Relaxed structures from a DFT study of an N dangling bond (backed by two Si) near the interface of nitrided SiO2 on Si(001)

They can include metastable forms and reference structures, such as a clean host or a free molecule. Learned potentials proposed many of the starting structures, and made any amorphous part.

A reaction's end (H6N9O79Si169, charge -1), relaxed in r2SCAN:
263
Lattice="12.1738 0 0 0 12.1738 0 0.1774 0.0424 29.7856" pbc="T T T"
O 0.753 5.76 0.134
O 4.841 9.809 0.15
O 7.165 2.795 0.175
Si 10.673 11.707 0.336
Si 1.603 0.276 0.382
Si 8.746 3.042 0.53
Si 6.365 10.295 0.537
Si 5.835 1.956 0.622
O 1.286 3.395 0.641
Si 4.037 5.363 0.575
Si 10.762 7.879 0.603
Si 8.496 6.973 0.748
Si 3.397 9.275 0.74
H 7.855 0.243 0.842
Si 0.078 6.342 1.557
Si 9.693 1.211 1.716
Si 6.434 0.057 1.776
Si 1.398 2.2 1.762
Si 10.94 9.871 1.819
Si 4.856 3.637 1.92
Si 8.632 4.942 1.891
Si 3.753 7.283 1.883
Si 7.343 8.62 1.9
Si 2.452 10.956 1.992
Si 11.599 1.845 3.063
Si 10.564 5.447 3.102
Si 1.837 6.755 3.131
Si 6.746 4.315 3.206
Si 5.552 7.926 3.25
Si 9.151 9.297 3.244
Si 0.603 10.316 3.237
Si 4.372 11.704 3.179
Si 8.047 0.661 3.332
Si 3.075 2.956 3.26
Si 9.85 7.342 4.447
Si 0.029 0.045 4.513
Si 11.057 3.644 4.521
Si 2.427 4.877 4.488
Si 4.894 9.813 4.52
Si 7.364 2.503 4.605
Si 6.147 6.108 4.597
Si 1.253 8.52 4.582
Si 3.715 1.209 4.658
Si 8.581 11.027 4.695
Si 1.843 0.626 5.934
Si 9.216 3.102 5.914
Si 0.658 4.279 5.916
Si 4.268 5.491 5.881
Si 8.022 6.729 5.872
Si 11.604 7.927 5.918
Si 3.104 9.154 5.902
Si 6.707 10.379 5.937
Si 5.542 1.869 5.967
Si 10.444 11.615 5.967
Si 6.135 0.027 7.306
Si 9.806 1.272 7.29
Si 1.261 2.466 7.288
Si 4.9 3.698 7.289
Si 8.606 4.926 7.277
Si 0.046 6.108 7.277
Si 3.692 7.317 7.263
Si 7.364 8.54 7.256
Si 11.028 9.758 7.293
Si 2.471 10.964 7.274
Si 7.98 0.633 8.635
Si 6.748 4.319 8.623
Si 1.873 6.718 8.643
Si 5.532 7.917 8.62
Si 9.18 9.157 8.633
Si 4.295 11.584 8.639
Si 11.62 1.874 8.658
Si 3.081 3.078 8.654
Si 10.413 5.53 8.658
Si 0.678 10.342 8.66
Si 0.062 0.018 9.98
Si 3.68 1.236 9.989
Si 7.365 2.473 9.962
Si 11.029 3.71 10.007
Si 2.498 4.911 10.026
Si 6.146 6.127 10.024
Si 9.788 7.348 10.025
Si 1.264 8.52 10.037
Si 4.898 9.74 9.986
Si 8.575 10.975 9.997
Si 5.526 1.859 11.296
Si 9.19 3.1 11.321
Si 6.729 10.35 11.33
Si 10.422 11.574 11.334
Si 1.869 0.61 11.366
Si 0.678 4.294 11.384
Si 4.322 5.545 11.406
Si 7.97 6.727 11.398
Si 11.602 7.941 11.408
Si 3.087 9.132 11.396
Si 9.837 1.266 12.62
Si 6.08 12.189 12.632
Si 1.309 2.449 12.715
Si 4.981 3.68 12.681
Si 8.585 4.878 12.744
Si 7.338 8.559 12.746
Si 12.215 6.1 12.757
Si 3.71 7.362 12.83
Si 10.997 9.785 12.763
Si 2.423 10.946 12.751
Si 7.958 0.666 13.852
Si 11.647 1.82 14.043
Si 3.185 3.058 14.021
Si 4.269 11.564 14.04
Si 6.768 4.256 14.111
Si 10.415 5.421 14.124
Si 1.826 6.737 14.148
Si 9.158 9.188 14.1
Si 5.567 7.983 14.199
Si 0.612 10.362 14.197
Si 8.524 11.138 15.306
Si 3.754 1.232 15.387
Si 7.407 2.365 15.36
Si 2.52 4.845 15.372
Si 9.788 7.291 15.375
Si 12.187 0.056 15.534
Si 11.041 3.572 15.493
Si 6.163 6.051 15.5
Si 1.18 8.528 15.597
Si 4.958 9.888 15.553
Si 5.755 1.289 16.627
Si 1.865 0.92 16.747
Si 9.363 2.418 16.673
Si 0.877 3.87 16.713
Si 4.169 5.822 16.729
Si 7.934 6.971 16.726
Si 6.616 11.23 16.697
Si 10.111 12.183 16.692
Si 3.186 8.894 16.804
Si 11.379 8.07 16.884
O 3.706 7.36 17.037
O 7.265 8.494 17.013
H 10.791 9.437 16.954
O 1.39 2.408 17.29
H 5.584 1.847 17.995
O 0.717 4.886 17.979
O 2.331 12.159 18.021
O 9.017 3.219 18.111
O 4.232 5.168 18.229
N 9.959 11.345 18.242
N 3.01 9.491 18.449
O 0.418 10.482 18.38
N 7.181 10.805 18.362
Si 7.046 9.1 18.517
Si 1.956 10.797 18.825
Si 8.412 6.686 19.025
O 5.571 8.714 19.017
Si 8.473 11.666 19.1
Si 11.195 7.465 19.237
Si 11.199 10.582 19.203
O 8.193 1.094 19.296
O 8.138 8.281 19.416
Si 8.379 2.698 19.512
Si 0.84 5.224 19.553
O 7.147 5.844 19.562
Si 4.077 8.738 19.606
Si 3.81 5.593 19.743
N 9.952 6.204 19.68
O 0.431 6.794 19.733
O 6.904 3.289 19.89
O 3.709 7.196 19.955
N 10.972 9.019 20.042
O 2.342 4.979 20.09
O 11.884 4.348 20.315
O 1.964 11.018 20.426
O 11.338 11.706 20.387
Si 6.547 4.731 20.557
O 8.761 11.145 20.614
Si 10.361 4.799 20.715
O 4.948 4.926 20.689
N 9.392 3.298 20.799
O 4.069 9.63 20.965
Si 10.089 11.67 21.424
Si 2.924 10.56 21.646
Si 10.743 9.008 21.78
O 7.336 4.982 21.953
O 9.822 0.893 22.091
O 9.436 8.176 22.232
Si 9.3 2.395 22.313
O 10.469 5.337 22.262
O 3.466 11.925 22.312
O 10.494 10.488 22.42
O 12.048 8.462 22.572
O 2.19 9.659 22.755
O 7.83 2.233 23.019
O 5.839 0.488 23.085
O 10.372 3 23.344
Si 7.05 5.636 23.406
O 5.45 5.543 23.482
Si 4.302 0.3 23.57
O 0.41 4.444 23.616
Si 10.975 4.481 23.551
O 7.459 7.196 23.556
Si 0.954 9.089 23.609
Si 8.763 8.159 23.719
Si 6.981 1.219 23.983
O 2.893 5.231 23.995
O 3.845 1.757 24.15
O 8.411 9.65 24.273
O 7.939 0.074 24.545
O 0.395 10.282 24.529
O 7.78 4.752 24.55
Si 4.363 5.426 24.643
O 1.399 7.893 24.597
Si 1.57 4.634 24.717
H 9.697 7.537 24.65
O 4.153 11.379 24.753
O 10.355 5.013 24.939
O 10.319 11.456 25.034
Si 8.765 10.998 25.127
O 6.174 1.944 25.228
Si 4.615 2.446 25.436
O 1.874 3.284 25.539
O 4.657 4.069 25.478
O 4.491 6.78 25.515
Si 8.956 4.604 25.666
Si 11.676 10.907 25.712
O 1.11 5.641 25.869
O 5.348 9.374 25.913
Si 0.878 7.21 25.972
O 11.479 7.389 26.247
Si 4.349 10.642 26.166
O 9.033 3.101 26.26
Si 5.241 7.847 26.486
O 0.376 12.015 26.491
O 2.966 9.994 26.73
O 8.418 10.755 26.672
O 6.714 7.324 26.813
O 11.244 9.843 26.838
N 3.753 2.031 26.887
O 8.685 5.617 26.873
Si 2.269 2.918 27.074
O 1.671 7.782 27.24
O 9.192 8.167 27.234
Si 10.788 8.385 27.313
O 4.84 11.744 27.261
O 10.775 1.412 27.427
Si 8.127 6.985 27.502
Si 9.384 2.207 27.584
O 1.117 2.015 27.712
Si 12.233 0.811 27.759
H 7.248 1.308 27.834
O 4.266 7.938 27.778
Si 2.844 8.732 27.755
N 8.212 0.999 27.853
Si 4.197 0.849 28.055
O 2.331 4.227 28.052
Si 8.434 11.491 28.123
O 9.595 3.251 28.825
O 11.319 8.117 28.799
O 7.271 10.667 28.897
O 9.863 11.271 28.885
O 2.928 0.427 28.97
O 5.337 1.503 28.99
O 7.931 6.783 29.076
H 5.118 5.608 29.196
N 0.199 0.093 29.345
O 2.529 9.175 29.259
Si 2.095 4.684 29.614

A reaction's end (H6N9O79Si169, charge -1), relaxed in r2SCAN:
263
Lattice="12.1738 0 0 0 12.1738 0 0.1774 0.0424 29.7856" pbc="T T T"
O 0.739 5.776 0.114
O 4.858 9.849 0.131
Si 10.718 11.705 0.334
Si 1.629 0.312 0.359
O 7.259 2.422 0.409
Si 4.011 5.473 0.526
Si 5.691 2.129 0.553
Si 8.787 3.003 0.593
O 1.311 3.422 0.634
Si 10.772 7.859 0.584
Si 6.378 10.276 0.588
Si 8.513 6.959 0.729
Si 3.41 9.315 0.725
H 5.482 0.912 1.449
Si 0.065 6.333 1.558
Si 9.848 1.244 1.742
Si 1.436 2.214 1.74
Si 10.953 9.85 1.798
Si 4.849 3.805 1.902
Si 8.63 4.935 1.881
Si 3.743 7.339 1.885
Si 7.362 8.605 1.903
Si 2.419 10.967 1.97
Si 6.242 11.764 2.317
Si 11.687 1.831 3.111
Si 10.565 5.44 3.095
Si 1.831 6.748 3.117
Si 8.088 0.629 3.236
Si 3.106 2.972 3.225
Si 6.759 4.344 3.203
Si 5.562 7.92 3.247
Si 9.168 9.28 3.239
Si 0.602 10.288 3.235
Si 4.209 11.574 3.387
Si 9.858 7.321 4.442
Si 0.053 0.009 4.529
Si 7.382 2.479 4.521
Si 11.062 3.643 4.514
Si 2.454 4.879 4.47
Si 6.145 6.109 4.607
Si 1.25 8.493 4.585
Si 4.896 9.714 4.617
Si 3.71 1.256 4.679
Si 8.584 11.023 4.662
Si 1.85 0.613 5.947
Si 5.586 1.851 5.95
Si 9.215 3.073 5.882
Si 0.678 4.268 5.901
Si 4.277 5.476 5.891
Si 8.027 6.727 5.877
Si 11.603 7.904 5.916
Si 6.732 10.37 5.942
Si 3.075 9.095 5.963
Si 10.444 11.589 5.968
Si 9.808 1.256 7.278
Si 1.268 2.458 7.288
Si 4.925 3.679 7.28
Si 8.606 4.901 7.256
Si 0.055 6.087 7.272
Si 3.688 7.271 7.303
Si 7.377 8.533 7.267
Si 11.035 9.733 7.295
Si 2.475 10.947 7.29
Si 6.149 12.183 7.308
Si 7.99 0.62 8.633
Si 11.621 1.861 8.65
Si 3.098 3.058 8.644
Si 6.761 4.305 8.62
Si 10.414 5.504 8.64
Si 5.539 7.91 8.62
Si 9.193 9.138 8.639
Si 4.305 11.57 8.64
Si 1.868 6.684 8.662
Si 0.677 10.328 8.664
Si 3.686 1.221 9.988
Si 7.373 2.46 9.961
Si 11.03 3.695 10.002
Si 2.507 4.884 10.033
Si 6.155 6.116 10.018
Si 9.796 7.323 10.02
Si 1.267 8.504 10.039
Si 4.902 9.727 9.99
Si 8.582 10.961 9.996
Si 0.061 12.179 9.979
Si 5.532 1.848 11.296
Si 9.194 3.087 11.323
Si 6.735 10.339 11.329
Si 10.424 11.564 11.337
Si 1.87 0.597 11.364
Si 0.68 4.274 11.385
Si 4.331 5.535 11.404
Si 7.976 6.713 11.398
Si 11.606 7.923 11.407
Si 3.088 9.119 11.398
Si 9.839 1.255 12.622
Si 6.085 12.177 12.631
Si 1.309 2.434 12.716
Si 4.988 3.67 12.678
Si 8.589 4.866 12.744
Si 7.343 8.546 12.743
Si 2.422 10.934 12.748
Si 12.221 6.086 12.755
Si 3.715 7.35 12.828
Si 11.001 9.772 12.758
Si 7.96 0.659 13.854
Si 11.647 1.809 14.044
Si 3.188 3.052 14.017
Si 4.271 11.555 14.036
Si 6.772 4.246 14.111
Si 10.418 5.413 14.123
Si 1.831 6.727 14.146
Si 9.162 9.181 14.096
Si 5.57 7.974 14.196
Si 0.612 10.353 14.194
Si 8.527 11.13 15.308
Si 3.757 1.226 15.379
Si 7.409 2.358 15.363
Si 2.524 4.837 15.371
Si 9.789 7.285 15.373
Si 12.187 0.046 15.534
Si 11.044 3.565 15.493
Si 6.164 6.042 15.496
Si 1.184 8.518 15.595
Si 4.96 9.881 15.551
Si 5.753 1.281 16.627
Si 1.866 0.917 16.736
Si 9.366 2.411 16.672
Si 0.879 3.864 16.712
Si 4.171 5.817 16.727
Si 7.931 6.971 16.719
Si 6.617 11.224 16.697
Si 10.112 12.178 16.693
Si 3.188 8.886 16.802
Si 11.379 8.068 16.881
O 3.712 7.355 17.045
O 7.25 8.486 17.019
H 10.79 9.435 16.953
O 1.393 2.402 17.29
H 5.577 1.837 17.996
O 0.718 4.881 17.979
O 2.336 12.153 18.007
O 9.02 3.214 18.112
O 4.231 5.162 18.229
N 9.959 11.344 18.248
N 3.009 9.486 18.449
O 0.416 10.48 18.38
N 7.182 10.801 18.366
Si 7.042 9.097 18.522
Si 1.957 10.797 18.813
Si 8.412 6.684 19.012
O 5.57 8.72 19.04
Si 8.472 11.662 19.102
Si 11.195 7.466 19.232
Si 11.199 10.581 19.205
O 8.193 1.09 19.302
O 8.137 8.277 19.417
Si 8.38 2.694 19.509
O 7.145 5.84 19.547
Si 0.84 5.223 19.55
Si 4.07 8.736 19.611
Si 3.808 5.59 19.74
N 9.95 6.203 19.67
O 0.429 6.792 19.734
O 6.904 3.284 19.89
O 3.707 7.193 19.959
N 10.971 9.019 20.048
O 2.341 4.978 20.092
O 11.883 4.348 20.315
O 1.962 11.037 20.411
O 11.341 11.703 20.392
Si 6.545 4.729 20.544
O 8.761 11.15 20.621
Si 10.359 4.802 20.701
O 4.947 4.922 20.685
N 9.393 3.298 20.797
O 4.045 9.624 20.976
Si 10.091 11.673 21.426
Si 2.916 10.586 21.633
Si 10.741 9.014 21.783
O 7.336 4.987 21.939
O 9.834 0.897 22.101
O 10.46 5.352 22.246
O 9.432 8.188 22.244
Si 9.316 2.401 22.31
O 3.478 11.956 22.279
O 10.49 10.494 22.43
O 12.046 8.473 22.581
O 2.163 9.732 22.766
O 7.853 2.239 23.034
O 5.844 0.522 23.064
O 10.388 3.017 23.338
Si 7.042 5.65 23.383
Si 4.304 0.338 23.536
Si 10.975 4.505 23.533
O 5.442 5.552 23.458
O 7.437 7.213 23.537
O 0.41 4.484 23.6
Si 0.944 9.122 23.611
Si 8.745 8.166 23.722
Si 6.981 1.235 23.98
O 2.888 5.269 23.989
O 3.846 1.799 24.11
O 8.384 9.648 24.299
O 7.776 4.777 24.535
O 7.894 0.069 24.577
Si 4.362 5.457 24.624
O 1.435 7.931 24.585
O 0.354 10.286 24.553
Si 1.563 4.674 24.705
H 9.662 7.532 24.661
O 4.151 11.426 24.729
O 10.357 5.046 24.92
O 10.271 11.461 25.075
O 6.169 1.974 25.215
Si 8.72 10.993 25.158
Si 4.61 2.48 25.401
O 1.856 3.318 25.526
O 4.65 4.101 25.466
O 4.51 6.812 25.493
Si 8.957 4.642 25.643
Si 11.646 10.93 25.73
O 1.105 5.681 25.861
O 5.353 9.412 25.877
Si 0.893 7.254 25.953
Si 4.358 10.681 26.133
O 9.042 3.144 26.247
O 11.493 7.459 26.203
Si 5.253 7.886 26.457
O 0.334 12.072 26.473
O 2.977 10.042 26.712
O 8.36 10.749 26.712
N 3.744 2.055 26.846
O 8.686 5.653 26.85
O 6.728 7.379 26.797
O 11.242 9.891 26.891
Si 2.27 2.95 27.053
O 1.684 7.823 27.224
O 9.208 8.193 27.241
O 4.867 11.78 27.228
Si 10.804 8.41 27.313
O 10.791 1.512 27.485
Si 8.133 7.016 27.491
Si 9.374 2.266 27.581
H 7.253 1.325 27.74
O 1.144 2.031 27.715
Si 2.856 8.776 27.733
Si 12.234 0.853 27.759
N 8.221 1.038 27.808
O 4.28 7.984 27.75
Si 4.21 0.884 28.006
O 2.34 4.254 28.035
Si 8.441 11.55 28.123
O 9.47 3.304 28.838
O 11.348 8.097 28.782
O 5.372 1.591 28.899
O 9.865 11.342 28.891
O 2.982 0.455 28.969
O 7.284 10.88 29.032
O 7.924 6.797 29.06
H 5.104 5.682 29.151
O 2.549 9.22 29.238
N 0.226 0.105 29.328
Si 2.09 4.719 29.594

A reaction's end (H6N9O79Si169, charge -1), relaxed in r2SCAN:
263
Lattice="12.1738 0 0 0 12.1738 0 0.1774 0.0424 29.7856" pbc="T T T"
O 0.759 5.781 0.125
O 4.847 9.831 0.169
Si 1.597 0.283 0.331
Si 10.674 11.701 0.289
O 7.154 2.721 0.357
Si 8.743 3.068 0.52
H 7.969 0.306 0.637
Si 4.035 5.382 0.57
Si 10.764 7.893 0.592
Si 6.364 10.347 0.551
Si 5.767 1.942 0.684
O 1.283 3.427 0.655
Si 8.488 7 0.731
Si 3.403 9.281 0.728
Si 0.076 6.351 1.546
Si 9.788 1.263 1.71
Si 1.412 2.202 1.734
Si 10.939 9.885 1.809
Si 4.845 3.674 1.939
Si 8.623 4.97 1.882
Si 3.752 7.295 1.883
Si 7.342 8.651 1.897
Si 6.109 0.028 1.974
Si 2.405 10.948 1.96
Si 11.637 1.844 3.085
Si 10.562 5.452 3.09
Si 1.833 6.759 3.125
Si 8.024 0.629 3.22
Si 6.745 4.336 3.202
Si 5.558 7.923 3.244
Si 9.16 9.293 3.24
Si 0.589 10.307 3.245
Si 3.063 2.972 3.259
Si 4.242 11.646 3.282
Si 9.853 7.338 4.444
Si 0.031 0.035 4.524
Si 7.375 2.481 4.538
Si 11.059 3.652 4.514
Si 2.418 4.886 4.491
Si 6.149 6.113 4.604
Si 1.249 8.513 4.586
Si 4.893 9.768 4.563
Si 3.699 1.244 4.684
Si 8.574 11.038 4.658
Si 5.568 1.867 5.949
Si 9.209 3.087 5.886
Si 0.653 4.285 5.918
Si 4.266 5.492 5.88
Si 8.026 6.732 5.871
Si 11.598 7.926 5.92
Si 3.086 9.139 5.926
Si 6.719 10.386 5.936
Si 1.833 0.624 5.951
Si 10.428 11.618 5.957
Si 6.138 0.029 7.305
Si 9.803 1.275 7.284
Si 1.259 2.473 7.292
Si 4.911 3.696 7.277
Si 8.601 4.914 7.261
Si 12.215 6.109 7.281
Si 3.69 7.306 7.276
Si 7.372 8.543 7.256
Si 11.019 9.761 7.287
Si 2.47 10.962 7.286
Si 7.982 0.634 8.635
Si 3.09 3.076 8.646
Si 6.751 4.319 8.619
Si 1.868 6.713 8.649
Si 5.536 7.919 8.617
Si 9.181 9.158 8.636
Si 4.298 11.585 8.64
Si 11.617 1.874 8.656
Si 10.405 5.522 8.651
Si 0.668 10.343 8.659
Si 0.06 0.019 9.98
Si 3.683 1.237 9.988
Si 7.366 2.474 9.96
Si 11.029 3.71 10.005
Si 2.504 4.907 10.025
Si 6.15 6.128 10.02
Si 9.785 7.342 10.021
Si 1.26 8.52 10.037
Si 4.901 9.741 9.986
Si 8.576 10.977 9.997
Si 5.528 1.86 11.296
Si 9.191 3.099 11.321
Si 6.731 10.351 11.33
Si 10.422 11.575 11.335
Si 1.87 0.61 11.363
Si 0.681 4.292 11.381
Si 4.326 5.547 11.403
Si 7.971 6.726 11.398
Si 11.6 7.937 11.405
Si 3.087 9.132 11.392
Si 9.839 1.266 12.621
Si 6.082 12.19 12.632
Si 1.311 2.448 12.713
Si 4.986 3.681 12.679
Si 8.588 4.878 12.743
Si 7.34 8.559 12.745
Si 2.425 10.946 12.748
Si 12.219 6.099 12.755
Si 3.712 7.363 12.827
Si 10.997 9.783 12.761
Si 7.96 0.666 13.851
Si 11.65 1.82 14.041
Si 3.189 3.059 14.017
Si 4.271 11.564 14.039
Si 6.772 4.256 14.112
Si 10.418 5.422 14.123
Si 1.829 6.738 14.145
Si 9.16 9.187 14.099
Si 5.569 7.984 14.198
Si 0.614 10.36 14.194
Si 8.528 11.138 15.304
Si 3.758 1.233 15.383
Si 7.411 2.365 15.36
Si 2.525 4.845 15.366
Si 9.791 7.292 15.375
Si 12.19 0.055 15.531
Si 11.045 3.572 15.491
Si 6.167 6.052 15.498
Si 1.183 8.528 15.597
Si 4.961 9.889 15.553
Si 5.758 1.288 16.626
Si 1.869 0.92 16.743
Si 9.368 2.417 16.673
Si 0.882 3.872 16.709
Si 4.173 5.824 16.726
Si 7.937 6.974 16.728
Si 6.621 11.23 16.697
Si 10.116 12.18 16.692
Si 3.189 8.896 16.806
Si 11.383 8.07 16.884
H 10.797 9.438 16.942
O 3.709 7.362 17.027
O 7.263 8.494 17.012
O 1.393 2.408 17.283
H 5.585 1.846 17.994
O 0.729 4.893 17.969
O 2.336 12.157 18.012
O 9.024 3.221 18.105
O 4.233 5.17 18.223
N 9.964 11.342 18.239
N 3.013 9.491 18.448
O 0.422 10.483 18.377
N 7.187 10.806 18.358
Si 7.048 9.101 18.518
Si 1.96 10.799 18.825
Si 8.416 6.685 19.027
O 5.572 8.721 19.019
Si 8.479 11.667 19.099
Si 11.198 7.465 19.239
Si 11.204 10.579 19.204
O 8.2 1.096 19.282
O 8.141 8.282 19.413
Si 8.386 2.7 19.508
Si 0.845 5.226 19.547
O 7.147 5.844 19.552
Si 4.079 8.743 19.612
Si 3.814 5.595 19.74
N 9.957 6.204 19.674
O 0.437 6.795 19.727
O 6.909 3.289 19.877
O 3.714 7.198 19.951
N 10.977 9.018 20.042
O 2.347 4.981 20.084
O 11.889 4.345 20.297
O 1.97 11.029 20.422
O 11.343 11.704 20.384
Si 6.551 4.729 20.551
O 8.766 11.148 20.611
Si 10.369 4.796 20.712
O 4.952 4.923 20.68
N 9.399 3.299 20.792
O 4.066 9.637 20.968
Si 10.095 11.671 21.424
Si 2.926 10.576 21.65
Si 10.748 9.007 21.784
O 7.339 4.98 21.943
O 9.838 0.899 22.079
O 9.444 8.169 22.227
Si 9.311 2.397 22.31
O 10.488 5.338 22.253
O 3.467 11.942 22.312
O 10.495 10.488 22.419
O 12.056 8.471 22.575
O 2.186 9.68 22.757
O 7.841 2.233 23.003
O 5.838 0.511 23.066
O 10.386 3.004 23.332
Si 7.049 5.636 23.397
O 5.448 5.536 23.471
O 7.445 7.202 23.525
Si 4.309 0.321 23.569
O 0.418 4.442 23.619
Si 10.982 4.485 23.552
Si 0.953 9.11 23.617
Si 8.751 8.156 23.709
Si 6.988 1.225 23.973
O 2.896 5.234 23.998
O 3.848 1.77 24.16
O 8.396 9.646 24.252
O 7.925 0.058 24.52
O 7.785 4.767 24.539
O 0.385 10.302 24.531
Si 4.369 5.429 24.64
H 9.673 7.527 24.648
O 1.41 7.915 24.6
Si 1.576 4.635 24.722
O 4.168 11.392 24.747
O 10.355 5.024 24.929
O 10.29 11.443 25.043
Si 8.733 10.985 25.132
O 6.19 1.97 25.199
Si 4.642 2.456 25.439
O 4.66 4.082 25.488
O 4.502 6.79 25.504
O 1.881 3.289 25.552
Si 8.959 4.593 25.662
Si 11.66 10.928 25.714
O 1.115 5.652 25.866
O 5.358 9.382 25.897
Si 0.887 7.221 25.968
O 9.028 3.097 26.227
O 11.49 7.407 26.242
Si 4.367 10.654 26.158
Si 5.256 7.857 26.471
O 0.339 12.063 26.473
O 2.98 10.002 26.717
O 8.371 10.704 26.665
O 6.727 7.335 26.8
N 3.787 2.04 26.895
O 8.692 5.622 26.861
O 11.268 9.858 26.851
Si 2.303 2.923 27.078
O 1.686 7.784 27.238
O 9.208 8.169 27.241
Si 10.799 8.401 27.311
O 4.859 11.742 27.262
O 10.83 1.582 27.445
Si 8.139 6.987 27.487
Si 9.304 2.171 27.571
Si 12.221 0.87 27.741
O 1.188 2 27.747
Si 2.859 8.741 27.738
O 4.284 7.95 27.77
N 8.209 0.987 27.852
Si 4.217 0.843 28.055
O 2.35 4.24 28.054
Si 8.418 11.55 28.069
O 9.477 3.293 28.795
O 11.337 8.121 28.797
O 2.934 0.366 28.942
O 7.294 10.708 28.948
O 9.85 11.217 28.892
O 5.261 1.512 29.077
O 7.929 6.791 29.065
H 5.135 5.622 29.207
O 2.544 9.18 29.248
N 0.195 0.103 29.32
Si 2.098 4.702 29.605
H 8.124 0.696 29.734
